Relaxed surfaces of BaSn4 (Cmcm)

Miller indices refer to the conventional cell with roughly a = 4.8 Å, b = 17.9 Å, c = 7.2 Å. A slab's termination, or an adsorbate's site, needn't be the most stable one. Unless it was free, the lattice is the bulk crystal's, which may come from another functional.

A (111) slab (6 Ba and 24 Sn atoms), relaxed in r2SCAN with the first 10 atoms held:
30
Lattice="8.7935 0 0 1.2238 9.0692 0 0 0 26.7299" pbc="T T F"
Sn 2.81 7.279 11.747
Sn 4.754 3.31 12.1
Ba 1.586 1.723 12.529
Sn 9.151 5.234 12.529
Sn 8.793 8.641 13.059
Sn 7.212 2.979 13.59
Ba 5.983 6.49 13.59
Sn 2.815 4.903 14.019
Sn 4.759 0.933 14.372
Sn 3.173 8.213 14.983
Sn 5.103 8.017 7.921
Sn 7.279 4.023 8.384
Ba 4.098 2.619 8.505
Sn 3.015 6.131 8.934
Sn 1.518 0.232 9.194
Ba 8.506 7.452 9.627
Sn 0.929 3.849 9.832
Sn 5.554 5.537 10.259
Sn 7.098 1.923 10.574
Sn 5.409 8.827 10.822
Sn 9.245 6.494 15.384
Sn 2.013 2.705 15.926
Sn 6.876 4.621 16.444
Ba 7.851 0.849 16.552
Sn 6.014 7.986 16.874
Sn 4.605 2.14 17.159
Ba 3.392 5.654 17.593
Sn 2.376 0.239 17.938
Sn 9.079 3.781 18.171
Sn 8.548 6.698 18.255
